Relaxed surfaces of ZrPb6O8 (P21/c)

Miller indices refer to the conventional cell with roughly a = 18.9 Å, b = 5.6 Å, c = 5.7 Å, beta = 95.5°. A slab's termination, or an adsorbate's site, needn't be the most stable one. Unless it was free, the lattice is the bulk crystal's, which may come from another functional.

A (100) slab (16 O, 12 Pb and 2 Zr atoms), relaxed in r2SCAN with the first 12 atoms held:
30
Lattice="5.5121 0 0 0 5.6407 0 0 0 31.3003" pbc="T T F"
Pb 5.499 0.638 12.932
Pb 2.769 3.458 12.932
O 1.378 2.048 14.114
O 1.378 4.868 14.114
O 4.134 2.048 14.162
O 4.134 4.868 14.162
Pb 2.742 0.637 15.345
Pb 0.014 3.457 15.345
Pb 0.017 0.561 18.671
Pb 2.739 3.382 18.671
O 1.992 1.343 19.272
O 0.764 4.163 19.272
Pb 5.507 0.638 7.5
Pb 2.761 3.459 7.5
O 1.377 2.049 8.699
O 4.135 2.049 8.715
O 1.379 4.869 8.699
O 4.133 4.869 8.715
Pb 2.751 0.64 9.913
Pb 0.005 3.46 9.913
O 4.471 0.17 20.61
O 3.797 2.99 20.61
Zr 2.756 1.277 21.236
Zr 0 4.097 21.236
O 1.043 2.385 21.858
O 1.713 5.205 21.858
O 3.512 1.207 23.204
O 4.756 4.027 23.204
Pb 5.498 1.977 23.79
Pb 2.77 4.797 23.79

A (100) slab (16 O, 12 Pb and 2 Zr atoms), relaxed in r2SCAN:
30
Lattice="5.5121 0 0 0 5.6407 0 0 0 31.6073" pbc="T T F"
Pb 5.5 0.636 7.498
Pb 2.769 3.456 7.498
O 1.378 2.046 8.683
O 4.134 2.046 8.729
O 1.378 4.867 8.683
O 4.134 4.866 8.729
Pb 2.742 0.635 9.914
Pb 0.014 3.455 9.914
Pb 0.017 0.561 13.239
Pb 2.739 3.381 13.239
O 1.991 1.342 13.841
O 0.765 4.163 13.841
O 4.469 0.165 15.175
O 3.8 2.986 15.175
Zr 2.756 1.275 15.804
Zr 0 4.095 15.804
O 1.044 2.385 16.432
O 1.712 5.205 16.432
O 3.521 1.208 17.767
O 4.747 4.028 17.767
Pb 5.495 1.989 18.369
Pb 2.773 4.81 18.369
Pb 2.77 1.915 21.693
Pb 5.498 4.735 21.693
O 1.378 0.504 22.878
O 4.134 0.504 22.924
O 1.378 3.325 22.878
O 4.134 3.324 22.924
Pb 0.013 1.914 24.109
Pb 2.744 4.735 24.109
